Relaxed structures: Fm-3m Pt(111) on Pmmn Cu3Ge(001)

13 cells of Pt(111) on 4 of Cu3Ge(001), with [13-4] along [210]; the film is strained by +4.0% and −4.3% in the plane and +0.2% along its normal. The learned potential PET-MAD placed the film on the substrate, for up to three pairs of terminations. DFT then relaxed up to 6 Å on each side of the interface, with the rest of the substrate held and the rest of the film rigid, and the same atoms of each slab alone.

The interface (Cu72Ge24Pt78), relaxed in r2SCAN+rVV10:
174
Lattice="8.3152 5.2182 0 -8.3152 5.2182 0 0 0 38.4" pbc="T T F"
Ge -6.237 5.219 6.643
Ge -2.079 5.219 6.643
Ge 2.078 5.219 6.643
Ge 6.236 5.219 6.643
Cu -2.079 2.61 6.74
Cu 2.078 2.61 6.74
Cu -2.079 7.828 6.74
Cu 2.078 7.828 6.74
Cu 0 1.285 7.324
Cu -4.158 3.938 7.326
Cu 0 3.938 7.326
Cu 4.157 3.938 7.326
Cu -4.157 6.503 7.324
Cu 0 6.503 7.324
Cu 4.158 6.503 7.324
Cu 0 9.156 7.326
Cu -6.237 3.937 8.874
Cu -2.079 3.937 8.874
Cu 2.078 3.937 8.874
Cu 6.236 3.937 8.874
Cu -6.237 6.503 8.875
Cu -2.079 6.503 8.875
Cu 2.078 6.503 8.875
Cu 6.236 6.503 8.875
Ge -4.156 2.612 9.534
Ge 0.001 2.612 9.534
Ge 4.159 2.612 9.534
Ge 0.001 7.83 9.534
Cu -0.002 0.004 9.578
Cu -4.159 5.222 9.578
Cu -0.002 5.222 9.578
Cu 4.156 5.222 9.578
Cu -2.078 2.609 11.053
Cu 2.079 2.609 11.053
Ge -6.236 5.217 11.133
Ge -2.078 5.217 11.133
Ge 2.08 5.217 11.133
Ge 6.237 5.217 11.133
Cu -2.078 7.827 11.053
Cu 2.079 7.827 11.053
Cu 0 1.298 11.807
Cu -4.158 3.92 11.807
Cu 0 3.92 11.807
Cu 4.158 3.92 11.807
Cu -4.158 6.516 11.807
Cu 0 6.516 11.807
Cu 4.158 6.516 11.807
Cu 0 9.138 11.807
Cu -2.079 1.311 13.285
Cu 2.079 1.311 13.285
Cu -2.079 3.907 13.285
Cu 2.079 3.907 13.285
Cu -2.079 6.529 13.285
Cu 2.079 6.529 13.285
Cu -2.079 9.125 13.285
Cu 2.079 9.125 13.285
Ge 0.01 2.606 14.003
Ge 4.155 2.613 14.037
Cu -4.169 5.23 14.015
Cu 0.011 5.23 14.018
Cu 4.146 5.209 14.019
Ge 0.004 7.82 14.036
Ge 4.145 7.826 14.013
Cu 0.011 10.417 14.007
Cu -2.084 2.607 15.488
Ge -2.082 5.242 15.533
Ge 6.233 5.189 15.53
Cu 2.103 2.606 15.578
Ge -6.235 5.211 15.614
Ge 2.082 5.221 15.599
Cu -2.079 7.822 15.578
Cu 2.058 7.823 15.592
Cu 0.022 1.261 16.189
Cu -4.189 3.943 16.222
Cu 0.028 3.884 16.202
Cu 4.128 6.553 16.232
Cu 4.163 3.951 16.317
Cu -0.007 6.481 16.314
Cu -4.155 6.557 16.275
Cu 0.004 9.092 16.269
Cu -2.043 3.926 17.657
Cu 6.198 6.508 17.655
Cu 2.12 3.874 17.857
Cu 6.181 3.935 17.851
Cu -6.254 6.485 17.931
Cu -2.026 6.473 17.886
Cu 2.056 6.548 17.89
Cu -6.229 3.944 17.989
Ge -0.081 2.456 18.314
Cu 8.203 5.173 18.338
Ge -4.064 2.771 18.385
Cu 0.047 5.005 18.388
Cu -4.073 5.267 18.353
Cu 4.139 5.407 18.417
Ge 4.196 2.662 18.48
Ge -0.048 7.757 18.459
Pt -1.757 1.155 20.215
Pt -2.479 3.95 20.224
Pt 2.045 5.16 20.226
Pt 2.618 2.363 20.348
Pt -3.099 6.692 20.403
Pt 1.466 7.958 20.365
Pt -1.132 8.867 20.37
Pt 0.104 3.262 20.52
Pt 4.621 4.257 20.525
Pt -5.055 4.711 20.539
Pt -7.494 5.628 20.547
Pt -0.541 6.056 20.506
Pt 3.975 7.051 20.537
Pt -0.284 1.608 22.732
Pt -2.821 2.38 22.708
Pt 1.634 3.603 22.733
Pt -0.952 4.419 22.731
Pt 6.149 4.823 22.712
Pt -3.488 5.175 22.733
Pt 1.004 6.376 22.715
Pt -1.567 7.234 22.742
Pt 0.379 9.193 22.728
Pt 4.186 2.758 22.762
Pt 3.55 5.535 22.754
Pt -6.032 6.01 22.796
Pt 2.918 8.346 22.767
Pt 1.224 2.005 25.013
Pt -1.333 2.807 24.98
Pt -3.884 3.603 25.005
Pt 3.142 3.995 25.013
Pt -6.442 4.393 25.003
Pt 0.582 4.811 24.999
Pt 7.636 5.218 24.982
Pt -1.975 5.619 24.988
Pt 5.073 6.018 24.997
Pt -4.524 6.42 25.018
Pt 2.504 6.795 24.992
Pt -0.049 7.621 24.995
Pt -2.601 8.443 24.997
Pt -1.742 1.212 27.241
Pt 2.735 2.416 27.241
Pt 0.177 3.219 27.241
Pt -2.382 4.022 27.241
Pt 4.654 4.423 27.241
Pt -4.94 4.824 27.241
Pt 2.096 5.226 27.241
Pt -7.499 5.627 27.241
Pt -0.463 6.029 27.241
Pt -3.021 6.832 27.241
Pt 4.014 7.233 27.241
Pt 1.456 8.036 27.241
Pt -1.103 8.838 27.241
Pt -0.201 1.633 29.487
Pt -2.759 2.435 29.487
Pt 4.277 2.837 29.487
Pt 1.718 3.639 29.487
Pt -0.84 4.442 29.487
Pt 6.196 4.844 29.487
Pt -3.399 5.245 29.487
Pt 3.637 5.646 29.487
Pt -5.957 6.048 29.487
Pt 1.079 6.449 29.487
Pt -1.48 7.252 29.487
Pt 2.997 8.456 29.487
Pt 0.439 9.259 29.487
Pt 1.344 2.05 31.769
Pt -1.215 2.852 31.769
Pt -3.773 3.655 31.769
Pt 3.263 4.056 31.769
Pt -6.332 4.458 31.769
Pt 0.704 4.859 31.769
Pt 7.74 5.261 31.769
Pt -1.854 5.662 31.769
Pt 5.182 6.064 31.769
Pt -4.413 6.465 31.769
Pt 2.623 6.866 31.769
Pt 0.065 7.669 31.769
Pt -2.494 8.472 31.769

The strained slab of Fm-3m Pt(111) alone (Pt78), relaxed in r2SCAN+rVV10:
78
Lattice="8.3152 5.2182 0 -8.3152 5.2182 0 0 0 25.6" pbc="T T F"
Pt 2.65 2.313 7.163
Pt 0.091 3.116 7.163
Pt -2.467 3.92 7.164
Pt 4.569 4.32 7.164
Pt -5.026 4.723 7.163
Pt 2.01 5.123 7.164
Pt -7.584 5.525 7.163
Pt -0.548 5.927 7.164
Pt 6.487 6.327 7.164
Pt -3.107 6.729 7.163
Pt 3.929 7.131 7.164
Pt 1.371 7.934 7.164
Pt -1.188 8.737 7.164
Pt -0.282 1.533 9.449
Pt -2.841 2.336 9.449
Pt 4.195 2.737 9.449
Pt 1.637 3.54 9.449
Pt -0.922 4.343 9.449
Pt 6.114 4.745 9.449
Pt -3.48 5.146 9.449
Pt 3.555 5.547 9.449
Pt -6.039 5.949 9.449
Pt 0.997 6.35 9.449
Pt -1.562 7.153 9.449
Pt 2.916 8.358 9.449
Pt 0.357 9.16 9.449
Pt 1.261 1.972 11.692
Pt -1.298 2.775 11.692
Pt -3.857 3.578 11.692
Pt 3.179 3.979 11.692
Pt -6.415 4.381 11.692
Pt 0.621 4.782 11.691
Pt 7.657 5.184 11.692
Pt -1.937 5.585 11.692
Pt 5.098 5.986 11.692
Pt -4.496 6.388 11.692
Pt 2.54 6.789 11.692
Pt -0.019 7.592 11.692
Pt -2.577 8.395 11.692
Pt -1.686 1.199 13.925
Pt 2.792 2.403 13.925
Pt 0.233 3.206 13.925
Pt -2.326 4.009 13.925
Pt 4.71 4.41 13.925
Pt -4.884 4.811 13.925
Pt 2.152 5.213 13.925
Pt -7.443 5.614 13.925
Pt -0.407 6.016 13.925
Pt -2.965 6.819 13.925
Pt 4.071 7.22 13.925
Pt 1.512 8.023 13.925
Pt -1.046 8.825 13.925
Pt -0.144 1.619 16.171
Pt -2.703 2.422 16.171
Pt 4.333 2.824 16.171
Pt 1.774 3.627 16.171
Pt -0.784 4.429 16.171
Pt 6.252 4.831 16.171
Pt -3.343 5.232 16.171
Pt 3.693 5.633 16.171
Pt -5.901 6.035 16.171
Pt 1.135 6.436 16.171
Pt -1.424 7.239 16.171
Pt 3.054 8.443 16.171
Pt 0.495 9.246 16.171
Pt 1.4 2.037 18.453
Pt -1.158 2.839 18.453
Pt -3.717 3.642 18.453
Pt 3.319 4.043 18.453
Pt -6.275 4.445 18.453
Pt 0.761 4.846 18.453
Pt 7.796 5.248 18.453
Pt -1.798 5.649 18.453
Pt 5.238 6.05 18.453
Pt -4.356 6.452 18.453
Pt 2.679 6.853 18.453
Pt 0.121 7.656 18.453
Pt -2.438 8.459 18.453

The interface (Cu72Ge24Pt78), relaxed in r2SCAN+rVV10:
174
Lattice="8.3152 5.2182 0 -8.3152 5.2182 0 0 0 38.4" pbc="T T F"
Cu -2.079 1.308 6.706
Cu 2.078 1.308 6.706
Cu -2.08 3.91 6.705
Cu 2.078 3.91 6.705
Cu -2.079 6.526 6.706
Cu 2.078 6.526 6.706
Cu -2.08 9.129 6.705
Cu 2.078 9.129 6.705
Ge -4.158 2.611 7.059
Ge -0.001 2.611 7.059
Ge 4.157 2.611 7.059
Ge -0.001 7.829 7.059
Cu 0.001 0.002 7.22
Cu -4.157 5.22 7.22
Cu 0.001 5.22 7.22
Cu 4.158 5.22 7.22
Ge -6.237 5.218 8.848
Ge -2.079 5.218 8.848
Ge 2.078 5.218 8.848
Ge 6.236 5.218 8.848
Cu -2.081 2.61 8.856
Cu 2.076 2.61 8.856
Cu -2.081 7.828 8.856
Cu 2.076 7.828 8.856
Cu -0.002 1.315 9.47
Cu -4.161 3.904 9.469
Cu -0.004 3.904 9.469
Cu 4.154 3.904 9.469
Cu -4.16 6.533 9.47
Cu -0.002 6.533 9.47
Cu 4.156 6.533 9.47
Cu -0.004 9.122 9.469
Cu -6.238 3.916 11.017
Cu -2.081 3.916 11.017
Cu 2.077 3.916 11.017
Cu 6.234 3.916 11.017
Cu -6.237 6.521 11.018
Cu -2.08 6.521 11.018
Cu 2.078 6.521 11.018
Cu 6.236 6.521 11.018
Cu 0 0 11.728
Ge -4.158 2.609 11.686
Ge 0 2.609 11.686
Ge 4.158 2.609 11.686
Cu -4.158 5.218 11.728
Cu 0 5.218 11.728
Cu 4.158 5.218 11.728
Ge 0 7.827 11.686
Cu -2.079 2.609 13.213
Cu 2.079 2.609 13.213
Cu -2.079 7.827 13.213
Cu 2.079 7.827 13.213
Ge -6.236 5.218 13.256
Ge -2.079 5.218 13.256
Ge 2.079 5.218 13.256
Ge 6.236 5.218 13.256
Cu -0.003 3.905 13.945
Cu 4.148 3.916 13.938
Cu 0.01 6.514 13.933
Cu 4.16 6.527 13.945
Cu 0.018 9.144 13.947
Cu 0.006 1.296 13.976
Cu -4.159 3.928 13.983
Cu -4.177 6.508 13.958
Cu 6.239 3.922 15.405
Cu -2.082 6.512 15.403
Cu -2.062 1.333 15.478
Cu 2.071 1.314 15.496
Cu -6.218 3.904 15.488
Cu -2.096 3.884 15.486
Cu 2.086 3.904 15.461
Cu 2.075 6.527 15.462
Ge 0.029 2.608 16.128
Ge 4.141 2.632 16.09
Cu -0.001 5.183 16.101
Cu 4.156 5.246 16.109
Ge 0.03 7.802 16.064
Ge 4.146 7.823 16.125
Cu -4.18 5.272 16.204
Cu 0.03 10.389 16.167
Cu -2.055 7.825 17.559
Cu 2.124 2.724 17.835
Ge -2.104 5.231 17.766
Ge 6.335 5.199 17.757
Cu 2.118 7.731 17.822
Cu -2.022 2.588 17.86
Ge -6.185 5.191 18.001
Cu 4.285 4.012 18.208
Ge 2.107 5.234 18.204
Cu -0.065 6.442 18.189
Cu 0.069 1.197 18.279
Cu -0.03 3.841 18.262
Cu -4.1 3.984 18.293
Cu 4.272 6.596 18.261
Cu -4.12 6.729 18.329
Cu 0.037 8.928 18.275
Pt -1.994 7.801 20.102
Pt 1.865 1.368 20.182
Pt -5.866 3.799 20.213
Pt -1.338 5.053 20.197
Pt 5.641 5.333 20.186
Pt -0.733 2.265 20.367
Pt -3.281 2.891 20.381
Pt 1.251 4.178 20.392
Pt 3.064 6.178 20.416
Pt 0.58 7.135 20.448
Pt 3.752 3.25 20.476
Pt -3.897 5.676 20.518
Pt -0.109 9.917 20.497
Pt 0.806 2.586 22.638
Pt -1.754 3.454 22.638
Pt 5.292 3.82 22.618
Pt 0.161 5.424 22.616
Pt -2.373 6.252 22.645
Pt -4.338 4.149 22.685
Pt 2.721 4.581 22.699
Pt -6.874 5.017 22.672
Pt 7.173 5.873 22.669
Pt 4.628 6.597 22.661
Pt -4.969 6.965 22.7
Pt 2.067 7.425 22.701
Pt -0.497 8.259 22.665
Pt 0.385 1.02 24.93
Pt -2.172 1.837 24.912
Pt 2.304 3.008 24.918
Pt -0.251 3.833 24.9
Pt -2.806 4.64 24.919
Pt 4.228 5.034 24.927
Pt -5.37 5.418 24.929
Pt 1.66 5.818 24.926
Pt -0.885 6.639 24.899
Pt -3.438 7.45 24.919
Pt 3.581 7.831 24.937
Pt 1.024 8.644 24.938
Pt -1.536 9.455 24.9
Pt 1.897 1.431 27.161
Pt -0.661 2.233 27.161
Pt -3.22 3.036 27.161
Pt 3.816 3.438 27.161
Pt -5.778 3.839 27.161
Pt 1.258 4.24 27.161
Pt -1.301 5.043 27.161
Pt 5.735 5.444 27.161
Pt -3.859 5.846 27.161
Pt 3.177 6.247 27.161
Pt 0.618 7.05 27.161
Pt -1.94 7.853 27.161
Pt -0.022 9.86 27.161
Pt 0.88 2.654 29.407
Pt -1.678 3.457 29.407
Pt 5.358 3.858 29.407
Pt -4.237 4.26 29.407
Pt 2.799 4.661 29.407
Pt -6.795 5.062 29.407
Pt 0.241 5.464 29.407
Pt 7.276 5.865 29.407
Pt -2.318 6.266 29.407
Pt 4.718 6.668 29.407
Pt -4.877 7.069 29.407
Pt 2.16 7.471 29.407
Pt -0.399 8.274 29.407
Pt 0.506 1.064 31.689
Pt -2.053 1.867 31.689
Pt 2.425 3.071 31.689
Pt -0.134 3.874 31.689
Pt -2.692 4.676 31.689
Pt 4.344 5.078 31.689
Pt -5.251 5.479 31.689
Pt 1.785 5.881 31.689
Pt -0.773 6.684 31.689
Pt -3.332 7.486 31.689
Pt 3.704 7.888 31.689
Pt 1.146 8.69 31.689
Pt -1.413 9.493 31.689
